Relaxed point defects in PbCa4O5 (C2/m)

Each is one defect in a periodic cell, named by the atoms that it adds and removes. Nearby atoms may have rearranged, and its site needn't be the most stable one. Unless it was free, the lattice is the bulk crystal's, which may come from another functional.

One O vacancy (Ca32O39Pb8, charge +2), relaxed in r2SCAN:
79
Lattice="4.1912 -6.8843 -7.3886 -4.1912 -6.8843 7.3886 -11.4763 0 0.028" pbc="T T T"
Ca 1.064 -6.883 -5.876
O -0.505 -8.598 -5.094
O -6.115 -6.884 -5.115
O -0.506 -5.171 -5.094
Ca -7.843 -8.607 -4.398
Ca -7.843 -5.16 -4.397
Ca -2.006 -6.885 -4.305
O -9.385 -10.327 -3.652
O -3.619 -8.595 -3.734
O -9.369 -6.884 -3.681
O -3.618 -5.174 -3.735
O -9.385 -3.439 -3.651
Ca 0.569 -8.615 -2.954
Ca -5.165 -6.883 -2.96
Ca 0.57 -5.151 -2.955
Ca -5.206 -10.354 -2.944
Ca -5.206 -3.414 -2.943
O -1.089 -10.327 -2.278
O -6.773 -8.606 -2.303
O -1.053 -6.883 -2.294
O -6.774 -5.16 -2.302
O -1.09 -3.44 -2.278
Ca -2.569 -12.091 -1.492
Ca -8.31 -10.322 -1.481
Ca -2.593 -8.614 -1.493
Ca -8.298 -6.884 -1.51
Ca -2.592 -5.157 -1.493
Ca -8.311 -3.445 -1.48
Ca -2.57 -1.678 -1.492
O -3.965 -6.883 -0.853
O -9.756 -8.576 -0.803
O -9.756 -5.191 -0.803
O -9.617 -12.132 -0.745
O -4.219 -10.557 -0.718
O -4.222 -3.207 -0.715
O -9.618 -1.634 -0.746
Pb -5.736 -12.08 0
Pb -0.081 -10.33 0
Pb -5.789 -8.583 0.034
Pb -11.415 -6.884 -0.003
Pb -5.787 -5.184 0.034
Pb -0.082 -3.437 0.001
Pb -5.738 -1.686 0.003
O -1.721 -12.022 0.826
O -7.425 -10.283 0.824
O -1.744 -8.682 0.78
O -7.452 -6.883 0.835
O -1.744 -5.085 0.78
O -7.425 -3.484 0.825
O -1.721 -1.745 0.825
Ca -3.194 -10.347 1.546
Ca -8.905 -8.583 1.522
Ca -3.159 -6.883 1.475
Ca -8.906 -5.184 1.521
Ca -3.194 -3.42 1.546
Ca -8.966 -11.902 1.557
Ca -8.967 -1.865 1.557
O -10.425 -10.315 2.34
O -4.681 -8.601 2.333
O -10.43 -6.884 2.323
O -4.681 -5.167 2.333
O -10.425 -3.452 2.339
Ca -6.289 -10.308 2.976
Ca -12.028 -8.622 2.956
Ca -6.272 -6.885 2.985
Ca -12.028 -5.146 2.956
Ca -6.288 -3.46 2.976
O -7.827 -8.605 3.713
O -2.083 -6.884 3.655
O -7.827 -5.163 3.712
Ca -3.64 -8.601 4.425
Ca -9.354 -6.884 4.41
Ca -3.639 -5.166 4.425
O -10.937 -8.615 5.091
O -5.233 -6.884 5.089
O -10.937 -5.152 5.089
Ca -12.48 -6.884 5.71
O -8.262 -6.884 6.608
Pb -15.556 -6.884 7.405

One O vacancy (Ca32O39Pb8, charge +1, atomic moments summing to 0.5 μB), loosely relaxed in r2SCAN:
79
Lattice="4.1912 -6.8843 -7.3886 -4.1912 -6.8843 7.3886 -11.4763 0 0.028" pbc="T T T"
Ca 1.048 -6.883 -5.87
O -0.497 -8.597 -5.07
O -6.162 -6.884 -5.084
O -0.497 -5.171 -5.071
Ca -7.851 -8.604 -4.396
Ca -7.851 -5.163 -4.396
Ca -2.031 -6.883 -4.328
O -9.381 -10.329 -3.657
O -3.627 -8.589 -3.719
O -9.368 -6.883 -3.671
O -3.627 -5.178 -3.719
O -9.381 -3.439 -3.657
Ca 0.572 -8.616 -2.957
Ca 0.572 -5.153 -2.956
Ca -5.187 -10.341 -2.931
Ca -5.168 -6.884 -2.95
Ca -5.187 -3.425 -2.93
O -1.057 -10.327 -2.296
O -6.778 -8.608 -2.304
O -1.044 -6.884 -2.301
O -6.778 -5.158 -2.304
O -1.057 -3.439 -2.296
Ca -2.574 -12.065 -1.5
Ca -8.309 -10.329 -1.474
Ca -2.591 -8.625 -1.485
Ca -8.291 -6.884 -1.493
Ca -2.591 -5.143 -1.486
Ca -8.309 -3.439 -1.474
Ca -2.575 -1.703 -1.5
O -9.677 -12.104 -0.772
O -4.055 -10.383 -0.798
O -9.751 -8.585 -0.806
O -3.988 -6.883 -0.825
O -9.751 -5.183 -0.806
O -4.053 -3.386 -0.797
O -9.677 -1.661 -0.772
Pb -5.767 -12.101 0.024
Pb -0.058 -10.326 -0.004
Pb -5.756 -8.606 0.018
Pb -11.43 -6.884 0.006
Pb -5.756 -5.162 0.018
Pb -0.058 -3.441 -0.004
Pb -5.768 -1.667 0.025
O -1.729 -12.026 0.826
O -7.469 -10.303 0.846
O -1.728 -8.647 0.804
O -7.461 -6.884 0.841
O -1.728 -5.121 0.805
O -7.471 -3.465 0.846
O -1.728 -1.742 0.826
Ca -3.188 -10.335 1.521
Ca -8.906 -8.586 1.523
Ca -3.162 -6.884 1.492
Ca -8.906 -5.181 1.523
Ca -3.188 -3.431 1.521
Ca -8.96 -11.95 1.555
Ca -8.961 -1.817 1.555
O -10.424 -10.33 2.343
O -4.686 -8.602 2.326
O -10.431 -6.884 2.332
O -4.685 -5.165 2.325
O -10.425 -3.439 2.343
Ca -6.296 -10.322 2.974
Ca -12.029 -8.619 2.96
Ca -6.285 -6.884 2.977
Ca -12.028 -5.148 2.96
Ca -6.295 -3.446 2.973
O -7.832 -8.601 3.711
O -2.089 -6.884 3.667
O -7.832 -5.166 3.71
Ca -3.646 -8.608 4.418
Ca -9.368 -6.884 4.426
Ca -3.646 -5.16 4.418
O -10.96 -8.61 5.077
O -5.234 -6.884 5.081
O -10.959 -5.156 5.077
Ca -12.502 -6.883 5.749
O -8.248 -6.884 6.605
Pb -15.604 -6.884 7.403

One Ca vacancy (Ca31O40Pb8, charge -2), relaxed in r2SCAN:
79
Lattice="4.1912 -6.8843 -7.3886 -4.1912 -6.8843 7.3886 -11.4763 0 0.028" pbc="T T T"
O -3.266 -6.888 -6.526
Ca 1.028 -6.885 -5.88
O -6.353 -6.886 -5.244
O -0.479 -8.607 -5.071
O -0.478 -5.165 -5.072
Ca -7.803 -8.586 -4.358
Ca -2.171 -6.885 -4.378
Ca -7.803 -5.189 -4.361
O -3.51 -8.744 -3.737
O -9.373 -6.887 -3.656
O -3.509 -5.027 -3.741
Ca -5.172 -10.257 -2.953
Ca 0.554 -8.616 -2.965
Ca 0.554 -5.157 -2.967
Ca -5.169 -3.516 -2.951
O -1.03 -10.345 -2.298
O -1.047 -6.887 -2.323
O -1.029 -3.428 -2.299
O -6.903 -8.758 -2.231
O -6.903 -5.015 -2.235
Ca -2.614 -8.576 -1.561
Ca -2.611 -5.197 -1.564
Ca -2.572 -12.059 -1.525
Ca -8.344 -10.356 -1.451
Ca -8.259 -6.887 -1.509
Ca -2.572 -1.717 -1.522
Ca -8.342 -3.417 -1.449
O -9.756 -12.093 -0.78
O -4.011 -10.313 -0.834
O -9.774 -8.591 -0.799
O -9.774 -5.18 -0.798
O -4.009 -3.464 -0.834
O -9.756 -1.681 -0.78
O -3.89 -6.884 -0.635
Pb -5.696 -8.543 -0.136
Pb -5.693 -5.229 -0.141
Pb -5.757 -12.028 0.023
Pb -0.035 -10.346 0.018
Pb -11.468 -6.887 0.028
Pb -0.034 -3.429 0.016
Pb -5.763 -1.748 0.026
Pb -11.467 -0.004 0.032
O -1.747 -12.021 0.845
O -7.472 -10.345 0.822
O -7.5 -6.888 0.804
O -7.475 -3.425 0.824
O -1.749 -1.752 0.849
O -1.685 -8.64 0.859
O -1.684 -5.132 0.859
Ca -3.168 -10.316 1.52
Ca -8.895 -8.62 1.515
Ca -3.132 -6.885 1.537
Ca -8.893 -5.153 1.514
Ca -3.171 -3.457 1.52
Ca -8.904 -12.085 1.619
Ca -8.905 -1.686 1.624
O -4.656 -8.598 2.315
O -10.425 -6.886 2.336
O -4.656 -5.176 2.315
O -10.423 -10.34 2.36
O -10.423 -3.434 2.358
Ca -6.266 -10.294 2.94
Ca -6.283 -6.886 2.907
Ca -6.267 -3.478 2.94
Ca -12.018 -8.621 3.011
Ca -12.019 -5.153 3.012
O -2.116 -10.31 3.702
O -7.838 -8.593 3.691
O -7.839 -5.18 3.689
O -2.117 -3.463 3.702
O -13.54 -6.887 3.751
Ca -3.646 -8.588 4.431
Ca -9.364 -6.887 4.443
Ca -3.647 -5.186 4.43
O -5.291 -6.887 4.967
O -10.969 -8.586 5.106
O -10.968 -5.186 5.108
Ca -12.493 -6.888 5.926
O -8.186 -6.886 6.567

One Ca vacancy (Ca31O40Pb8, charge -3, atomic moments summing to 0.6 μB), loosely relaxed in r2SCAN:
79
Lattice="4.1912 -6.8843 -7.3886 -4.1912 -6.8843 7.3886 -11.4763 0 0.028" pbc="T T T"
O -3.286 -6.883 -6.517
Ca 1.013 -6.895 -5.901
O -6.375 -6.875 -5.237
O -0.474 -8.629 -5.076
O -0.478 -5.165 -5.085
Ca -7.822 -8.584 -4.353
Ca -2.157 -6.898 -4.404
Ca -7.821 -5.181 -4.359
O -3.498 -5.038 -3.758
O -3.505 -8.743 -3.734
O -9.372 -6.886 -3.657
Ca 0.566 -8.622 -2.978
Ca 0.563 -5.157 -2.984
Ca -5.174 -10.25 -2.928
Ca -5.158 -3.526 -2.941
O -1 -6.896 -2.359
O -1.015 -10.354 -2.317
O -0.99 -3.424 -2.326
O -6.915 -8.744 -2.237
O -6.936 -4.993 -2.248
Ca -2.564 -8.598 -1.583
Ca -2.564 -5.199 -1.598
Ca -2.569 -12.058 -1.531
Ca -8.249 -6.874 -1.482
Ca -2.544 -1.706 -1.545
Ca -8.335 -10.346 -1.428
Ca -8.368 -3.417 -1.427
O -3.973 -10.315 -0.851
O -3.864 -3.45 -0.92
O -9.752 -12.1 -0.785
O -9.782 -8.591 -0.798
O -9.803 -5.189 -0.804
O -9.778 -1.659 -0.793
O -3.707 -6.902 -0.651
Pb -5.663 -8.365 -0.183
Pb -5.722 -5.234 -0.147
Pb -5.767 -12.013 0.024
Pb -0.039 -10.351 0.027
Pb -11.465 -6.893 0.023
Pb -0.046 -3.425 0.027
Pb -5.756 -1.898 0.017
O -7.507 -10.365 0.834
O -1.761 -12.016 0.851
O -1.653 -8.665 0.884
O -7.623 -6.878 0.894
O -1.647 -5.122 0.888
O -7.636 -3.403 0.871
O -1.747 -1.755 0.857
Ca -3.188 -10.302 1.496
Ca -8.913 -8.629 1.531
Ca -3.109 -6.883 1.534
Ca -8.951 -5.151 1.55
Ca -3.181 -3.478 1.49
Ca -8.908 -12.085 1.622
Ca -8.93 -1.675 1.648
O -4.655 -8.575 2.307
O -4.648 -5.204 2.329
O -10.437 -10.346 2.37
O -10.465 -6.894 2.361
O -10.467 -3.424 2.39
Ca -6.268 -10.286 2.914
Ca -6.295 -6.883 2.893
Ca -6.284 -3.495 2.917
Ca -12.02 -8.625 3.028
Ca -12.027 -5.153 3.036
O -2.123 -10.306 3.7
O -7.839 -8.597 3.689
O -7.85 -5.175 3.706
O -2.119 -3.464 3.705
O -13.534 -6.889 3.762
Ca -3.643 -8.585 4.419
Ca -3.641 -5.187 4.428
Ca -9.362 -6.898 4.464
O -5.276 -6.88 4.954
O -10.969 -8.603 5.12
O -10.966 -5.183 5.123
Ca -12.477 -6.893 5.95
O -8.164 -6.885 6.559
Pb -15.655 -6.881 7.414

One Pb vacancy (Ca32O40Pb7, charge -2), relaxed in r2SCAN:
79
Lattice="4.1912 -6.8843 -7.3886 -4.1912 -6.8843 7.3886 -11.4763 0 0.028" pbc="T T T"
O -3.277 -6.884 -6.554
Ca 1.11 -6.885 -5.917
O -0.506 -8.605 -5.061
O -0.506 -5.165 -5.06
O -6.186 -6.884 -4.981
Ca -7.807 -8.55 -4.47
Ca -7.808 -5.219 -4.471
Ca -2.094 -6.884 -4.415
O -3.621 -8.61 -3.667
O 2.104 -6.885 -3.714
O -3.622 -5.159 -3.665
Ca -5.17 -10.327 -2.956
Ca 0.572 -8.621 -2.959
Ca -5.167 -6.885 -2.951
Ca 0.571 -5.149 -2.959
Ca -5.171 -3.444 -2.957
O -1.051 -10.345 -2.312
O -6.769 -8.609 -2.3
O -1.039 -6.885 -2.314
O -6.77 -5.161 -2.3
O -1.051 -3.426 -2.311
Ca -2.511 -12.1 -1.455
Ca -8.314 -10.319 -1.507
Ca -2.55 -8.619 -1.476
Ca -8.3 -6.885 -1.505
Ca -2.552 -5.151 -1.476
Ca -8.314 -3.451 -1.508
Ca -2.51 -1.67 -1.455
O -9.717 -11.98 -0.813
O -4.02 -10.325 -0.823
O -9.727 -8.584 -0.821
O -3.99 -6.886 -0.801
O -9.728 -5.185 -0.821
O -4.02 -3.441 -0.823
O -9.717 -1.787 -0.812
Pb -5.739 -12.047 0.014
Pb 0.001 -10.514 -0.004
Pb -5.735 -8.612 0.013
Pb 0 -6.884 -0.003
Pb -5.74 -5.16 0.014
Pb 0.001 -3.253 -0.002
Pb -5.737 -1.724 0.012
O -1.758 -11.981 0.836
O -7.456 -10.327 0.846
O -1.747 -8.587 0.847
O -7.488 -6.884 0.823
O -1.747 -5.184 0.846
O -7.456 -3.444 0.845
O -1.759 -1.791 0.839
Ca -8.965 -12.097 1.48
Ca -3.163 -10.318 1.532
Ca -8.923 -8.619 1.503
Ca -3.175 -6.885 1.526
Ca -8.925 -5.149 1.502
Ca -3.165 -3.453 1.532
Ca -8.964 -1.67 1.482
O -10.427 -10.344 2.334
O -4.705 -8.608 2.326
O -10.437 -6.884 2.336
O -4.707 -5.163 2.326
O -10.427 -3.425 2.335
Ca -6.306 -10.326 2.979
Ca -12.046 -8.619 2.985
Ca -6.311 -6.886 2.973
Ca -12.047 -5.15 2.986
Ca -6.305 -3.443 2.978
O -2.095 -10.327 3.692
O -7.854 -8.611 3.693
O -2.105 -6.886 3.709
O -7.854 -5.159 3.692
O -2.095 -3.442 3.691
Ca -9.383 -6.884 4.437
Ca -3.668 -8.552 4.497
Ca -3.666 -5.217 4.496
O -5.289 -6.884 5.003
O -10.969 -8.605 5.087
O -10.969 -5.164 5.086
Ca -12.586 -6.884 5.939
O -8.201 -6.885 6.576

One Pb vacancy (Ca32O40Pb7, charge -1, atomic moments summing to 0.9 μB), relaxed in r2SCAN:
79
Lattice="4.1912 -6.8843 -7.3886 -4.1912 -6.8843 7.3886 -11.4763 0 0.028" pbc="T T T"
O -3.283 -6.891 -6.567
Ca 1.124 -6.881 -5.922
O -0.47 -8.599 -5.081
O -0.503 -5.157 -5.059
O -6.171 -6.879 -4.954
Ca -7.796 -5.211 -4.465
Ca -7.794 -8.538 -4.45
Ca -2.086 -6.885 -4.415
O -3.63 -8.615 -3.674
O -9.363 -6.884 -3.686
O -3.606 -5.153 -3.658
O 2.09 -3.438 -3.686
Ca -5.169 -10.327 -2.955
Ca 0.571 -8.628 -2.958
Ca 0.575 -5.163 -2.967
Ca -5.175 -3.448 -2.952
Ca -5.158 -6.878 -2.933
O -1.058 -10.342 -2.313
O -6.764 -8.614 -2.304
O -1.04 -6.892 -2.311
O -6.789 -5.159 -2.279
O -1.002 -3.432 -2.209
Ca -2.521 -12.096 -1.467
Ca -8.314 -10.312 -1.507
Ca -2.553 -8.625 -1.472
Ca -8.304 -6.88 -1.495
Ca -2.553 -5.162 -1.472
Ca -8.311 -3.461 -1.505
Ca -2.523 -1.663 -1.485
O -9.716 -11.978 -0.816
O -4.04 -10.322 -0.828
O -9.715 -8.569 -0.825
O -3.987 -6.877 -0.788
O -9.808 -5.131 -0.782
O -4.007 -3.441 -0.818
O -9.817 -1.856 -0.764
Pb -5.74 -12.042 0.014
Pb 0 -10.532 -0.002
Pb -5.735 -8.606 0.011
Pb 0 -6.942 -0.002
Pb -5.74 -5.154 0.014
Pb 0.001 -3.269 -0.001
Pb -5.736 -1.727 0.011
O -1.762 -11.976 0.838
O -1.761 -8.567 0.85
O -7.488 -6.874 0.813
O -1.666 -5.131 0.805
O -7.468 -3.443 0.841
O -1.658 -1.855 0.791
O -7.436 -10.324 0.853
Ca -8.956 -12.093 1.492
Ca -3.162 -10.309 1.532
Ca -8.92 -8.622 1.497
Ca -3.172 -6.877 1.519
Ca -8.924 -5.16 1.496
Ca -3.165 -3.46 1.529
Ca -8.952 -1.661 1.51
O -10.473 -3.43 2.234
O -10.418 -10.34 2.337
O -4.712 -8.611 2.327
O -10.437 -6.89 2.335
O -4.688 -5.158 2.304
Ca -6.307 -10.326 2.98
Ca -12.046 -8.626 2.982
Ca -6.318 -6.877 2.958
Ca -12.051 -5.161 2.99
Ca -6.301 -3.447 2.976
O -7.845 -8.616 3.698
O -2.112 -6.883 3.71
O -7.871 -5.152 3.682
O -2.089 -3.438 3.682
Ca -9.39 -6.886 4.438
Ca -3.682 -8.539 4.475
Ca -3.68 -5.212 4.489
O -5.306 -6.879 4.979
O -11.006 -8.599 5.104
O -10.974 -5.159 5.083
Ca -12.599 -6.883 5.944
O -8.194 -6.894 6.59

One interstitial O atom (Ca32O41Pb8, charge -2), loosely relaxed in r2SCAN:
81
Lattice="4.1912 -6.8843 -7.3886 -4.1912 -6.8843 7.3886 -11.4763 0 0.028" pbc="T T T"
O -3.354 -6.858 -6.483
Ca 1.066 -6.823 -5.895
O -0.517 -5.078 -5.078
O -0.421 -8.169 -4.955
O -6.252 -6.878 -5.015
Ca -7.831 -8.582 -4.387
Ca -2.117 -6.832 -4.4
Ca -7.841 -5.151 -4.409
O -9.376 -10.327 -3.662
O -3.677 -8.595 -3.668
O -9.331 -6.855 -3.66
O -3.664 -5.157 -3.696
Ca 0.563 -8.568 -2.984
Ca 0.558 -5.164 -2.992
Ca -5.212 -10.326 -2.927
Ca -5.191 -6.852 -2.916
Ca -5.209 -3.441 -2.949
O -1.044 -10.325 -2.353
O -6.823 -5.132 -2.361
O -6.787 -8.605 -2.287
O -1.035 -6.859 -2.262
O -1.005 -3.442 -2.31
Ca -2.561 -12.038 -1.511
Ca -8.321 -10.328 -1.481
Ca -2.563 -8.615 -1.51
Ca -8.274 -6.849 -1.474
Ca -2.569 -5.156 -1.509
Ca -8.315 -3.443 -1.495
Ca -2.57 -1.728 -1.509
O -3.954 -3.443 -1.039
O -9.71 -12.076 -0.821
O -4.037 -10.327 -0.818
O -9.711 -8.577 -0.82
O -3.915 -6.925 -0.835
O -9.805 -5.197 -0.845
O -9.806 -1.687 -0.845
Pb -5.741 -12.095 0.03
Pb -0.008 -10.327 -0.013
Pb -5.743 -8.56 0.032
Pb 0.019 -6.888 -0.035
Pb -11.458 -3.442 0.007
Pb -5.695 -5.142 0.108
Pb -5.7 -1.744 0.11
O -7.751 -3.441 0.731
O -1.704 -11.978 0.796
O -7.456 -10.325 0.831
O -1.703 -8.677 0.793
O -1.694 -5.181 0.814
O -1.695 -1.705 0.814
O -7.543 -6.912 0.904
O -5.186 -3.444 1.291
Ca -8.926 -12.043 1.526
Ca -3.188 -10.326 1.502
Ca -8.927 -8.608 1.527
Ca -3.124 -6.947 1.493
Ca -8.944 -5.174 1.534
Ca -3.073 -3.443 1.522
Ca -8.946 -1.71 1.536
O -10.45 -10.327 2.29
O -4.709 -8.691 2.311
O -10.442 -6.89 2.373
O -4.609 -5.602 2.436
O -10.48 -3.443 2.383
Ca -6.312 -10.327 2.982
Ca -12.032 -8.617 2.979
Ca -6.308 -6.936 2.989
Ca -12.021 -5.188 3.002
Ca -6.4 -3.443 3.03
O -2.124 -10.326 3.666
O -7.854 -8.612 3.693
O -13.521 -6.916 3.728
O -7.868 -5.174 3.72
Ca -3.634 -8.605 4.398
Ca -3.628 -5.203 4.407
Ca -9.382 -6.918 4.472
O -11.014 -8.639 5.025
O -5.226 -6.909 5.128
O -10.977 -5.165 5.102
Ca -12.465 -6.92 5.915
O -8.107 -6.841 6.553
Pb -4.173 -6.881 7.354

One interstitial O atom (Ca32O41Pb8, charge -1, atomic moments summing to 0.9 μB), loosely relaxed in r2SCAN:
81
Lattice="4.1912 -6.8843 -7.3886 -4.1912 -6.8843 7.3886 -11.4763 0 0.028" pbc="T T T"
O -3.26 -6.92 -6.549
Ca 1.055 -6.829 -5.878
O -0.511 -5.081 -5.072
O -0.443 -8.217 -4.988
O -6.234 -6.875 -5.036
Ca -7.828 -8.581 -4.394
Ca -2.103 -6.839 -4.399
Ca -7.84 -5.149 -4.414
O -9.375 -10.323 -3.663
O -3.675 -8.594 -3.669
O -9.342 -6.857 -3.662
O -3.657 -5.161 -3.712
Ca 0.554 -8.575 -2.984
Ca 0.556 -5.156 -2.982
Ca -5.187 -3.443 -2.964
Ca -5.216 -10.325 -2.928
Ca -5.183 -6.865 -2.938
O -6.815 -5.134 -2.35
O -1.059 -10.336 -2.332
O -6.786 -8.598 -2.291
O -1.037 -6.864 -2.269
O -1.014 -3.438 -2.311
Ca -2.582 -12.057 -1.494
Ca -8.32 -10.323 -1.484
Ca -2.565 -8.61 -1.501
Ca -8.298 -6.866 -1.489
Ca -2.568 -5.158 -1.512
Ca -8.325 -3.441 -1.487
Ca -2.567 -1.73 -1.517
O -3.965 -3.435 -1.036
O -9.705 -12.065 -0.804
O -4.024 -10.328 -0.818
O -9.727 -8.586 -0.821
O -3.945 -6.913 -0.829
O -9.792 -5.186 -0.839
O -9.799 -1.689 -0.834
Pb -5.744 -12.06 0.032
Pb -0.011 -10.323 -0.008
Pb -5.747 -8.58 0.028
Pb 0.011 -6.888 -0.026
Pb -5.741 -5.191 0.004
Pb -11.449 -3.442 0.005
Pb -5.694 -1.785 0.098
O -7.72 -3.44 0.731
O -1.725 -11.991 0.796
O -7.463 -10.327 0.836
O -1.701 -8.65 0.821
O -1.701 -5.18 0.812
O -1.692 -1.693 0.809
O -7.524 -6.904 0.881
O -5.172 -3.518 1.295
Ca -8.908 -12.056 1.516
Ca -3.181 -10.317 1.509
Ca -8.927 -8.606 1.524
Ca -3.136 -6.923 1.497
Ca -8.945 -5.174 1.527
Ca -3.036 -3.435 1.522
Ca -8.941 -1.72 1.526
O -10.44 -10.329 2.304
O -4.702 -8.649 2.313
O -10.446 -6.902 2.38
O -4.625 -5.493 2.423
O -10.468 -3.443 2.372
Ca -6.301 -10.319 2.977
Ca -12.025 -8.617 2.995
Ca -6.31 -6.919 2.983
Ca -12.021 -5.186 3
Ca -6.41 -3.44 3.051
O -2.107 -10.315 3.677
O -7.847 -8.602 3.687
O -13.531 -6.913 3.732
O -7.866 -5.174 3.73
Ca -3.637 -8.598 4.408
Ca -3.625 -5.183 4.431
Ca -9.377 -6.902 4.46
O -10.964 -8.613 5.135
O -5.246 -6.894 5.116
O -10.976 -5.162 5.1
Ca -12.48 -6.901 5.911
O -8.212 -6.912 6.595
Pb -4.184 -6.879 7.367

One interstitial Ca atom (Ca33O40Pb8, charge +2), loosely relaxed in r2SCAN:
81
Lattice="4.1912 -6.8843 -7.3886 -4.1912 -6.8843 7.3886 -11.4763 0 0.028" pbc="T T T"
Pb 4.169 -6.895 -7.365
O -3.467 -6.972 -6.575
Ca 1.188 -6.63 -5.583
O -0.428 -8.608 -5.037
O -6.299 -6.859 -5.033
O -0.46 -5.159 -5.039
Ca -2.086 -6.906 -4.417
Ca -7.769 -5.109 -4.357
Ca -7.852 -8.605 -4.301
O -3.656 -8.606 -3.682
O -3.626 -5.184 -3.723
O -9.373 -3.452 -3.677
O -9.34 -10.378 -3.558
O -9.34 -6.833 -3.56
Ca -5.143 -3.436 -2.963
Ca -5.172 -10.34 -2.945
Ca 0.557 -8.605 -2.894
Ca -5.171 -6.871 -2.944
Ca 0.53 -5.147 -2.9
O -0.996 -3.458 -2.385
O -1.058 -10.302 -2.313
O -6.751 -8.605 -2.264
O -1.058 -6.908 -2.313
O -6.746 -5.139 -2.246
Ca -2.521 -12.035 -1.537
Ca -2.594 -8.606 -1.498
Ca -2.521 -5.177 -1.537
Ca -8.431 -3.502 -1.539
Ca -8.293 -10.339 -1.445
Ca -8.292 -6.872 -1.445
O -3.867 -3.444 -0.983
O -9.82 -12.058 -0.751
O -4.054 -10.4 -0.804
O -9.689 -8.605 -0.79
O -4.055 -6.811 -0.803
O -9.82 -5.155 -0.752
O -9.783 -1.72 -0.808
Pb -5.643 -12.093 -0.061
Pb -5.644 -5.117 -0.06
Pb -11.477 -10.299 0.049
Pb -5.759 -8.605 0.004
Pb -11.476 -6.912 0.048
Pb -0.025 -3.432 0.025
Pb -6.446 -1.722 -0.003
Ca -3.807 -1.723 0.282
O -7.411 -10.385 0.791
O -1.76 -8.606 0.821
O -7.409 -6.825 0.79
O -7.659 -3.356 0.814
O -1.661 -11.987 0.859
O -1.662 -5.223 0.858
O -1.76 -1.724 1.033
Ca -8.917 -12.041 1.526
Ca -3.166 -10.293 1.516
Ca -8.876 -8.605 1.489
Ca -3.166 -6.917 1.515
Ca -8.918 -5.17 1.526
Ca -9.106 -1.721 1.62
Ca -3.004 -3.697 1.81
O -10.406 -10.304 2.346
O -4.689 -8.606 2.319
O -10.405 -6.907 2.347
O -4.651 -5.169 2.351
O -10.491 -3.468 2.356
Ca -6.259 -10.387 2.876
Ca -6.259 -6.825 2.876
Ca -12.028 -8.605 2.976
Ca -11.96 -5.218 3.031
Ca -6.278 -3.423 2.973
O -7.813 -8.604 3.593
O -13.564 -6.873 3.711
O -7.817 -5.144 3.667
Ca -3.586 -8.605 4.379
Ca -9.334 -6.89 4.426
Ca -3.661 -5.179 4.489
O -5.187 -6.867 5.004
O -11.1 -8.604 5.145
O -10.937 -5.187 5.142
Ca -6.574 -8.606 5.444
Ca -12.621 -6.825 5.849
O -8.059 -6.881 6.412

One interstitial Ca atom (Ca33O40Pb8, charge +1, atomic moments summing to 0.6 μB), loosely relaxed in r2SCAN:
81
Lattice="4.1912 -6.8843 -7.3886 -4.1912 -6.8843 7.3886 -11.4763 0 0.028" pbc="T T T"
Pb 4.161 -6.897 -7.365
O -3.573 -6.973 -6.532
Ca 1.187 -6.652 -5.574
O -0.411 -8.617 -5.029
O -6.332 -6.856 -5.01
O -0.459 -5.171 -5.035
Ca -2.095 -6.919 -4.442
Ca -7.844 -8.606 -4.283
Ca -7.778 -5.105 -4.343
O -3.656 -8.603 -3.666
O -3.627 -5.187 -3.718
O -9.374 -3.452 -3.675
O -9.334 -10.376 -3.552
O -9.335 -6.835 -3.552
Ca -5.144 -3.429 -2.954
Ca -5.166 -10.345 -2.923
Ca 0.562 -8.607 -2.898
Ca -5.166 -6.869 -2.925
Ca 0.543 -5.147 -2.903
O -0.966 -3.465 -2.405
O -1.036 -10.3 -2.33
O -6.751 -8.606 -2.25
O -1.038 -6.908 -2.335
O -6.751 -5.127 -2.245
Ca -2.504 -12.02 -1.554
Ca -2.508 -5.19 -1.552
Ca -2.578 -8.603 -1.506
Ca -8.422 -3.485 -1.516
Ca -8.282 -10.347 -1.425
Ca -8.282 -6.867 -1.427
O -3.778 -3.428 -1.041
O -9.834 -12.057 -0.755
O -3.995 -10.359 -0.827
O -9.693 -8.604 -0.793
O -4.011 -6.843 -0.818
O -9.825 -5.152 -0.752
O -9.815 -1.723 -0.821
Pb -5.663 -12.217 -0.044
Pb -11.477 -10.299 0.049
Pb -5.733 -8.617 0
Pb -11.477 -6.911 0.047
Pb -5.67 -5.004 -0.049
Pb -0.032 -3.431 0.025
Pb -6.437 -1.715 -0.035
Ca -3.781 -1.715 0.254
O -7.455 -10.385 0.811
O -1.753 -8.604 0.834
O -7.44 -6.822 0.806
O -1.663 -11.99 0.872
O -1.665 -5.221 0.871
O -7.747 -3.363 0.885
O -1.746 -1.722 1.053
Ca -8.941 -12.044 1.544
Ca -3.177 -10.299 1.493
Ca -8.875 -8.604 1.49
Ca -3.179 -6.911 1.494
Ca -8.94 -5.17 1.546
Ca -9.122 -1.725 1.646
Ca -3.007 -3.673 1.815
O -4.689 -8.608 2.312
O -10.423 -6.909 2.346
O -4.655 -5.158 2.349
O -10.422 -10.301 2.352
O -10.523 -3.473 2.379
Ca -6.266 -10.398 2.855
Ca -6.265 -6.816 2.858
Ca -12.036 -8.604 2.981
Ca -11.97 -5.222 3.045
Ca -6.29 -3.411 2.953
O -7.813 -8.607 3.577
O -2.093 -6.873 3.682
O -7.817 -5.141 3.671
Ca -3.574 -8.605 4.369
Ca -9.335 -6.894 4.432
Ca -3.648 -5.177 4.482
O -5.153 -6.862 4.982
O -11.106 -8.591 5.111
O -10.943 -5.2 5.143
Ca -6.548 -8.605 5.412
Ca -12.621 -6.837 5.867
O -7.96 -6.897 6.336
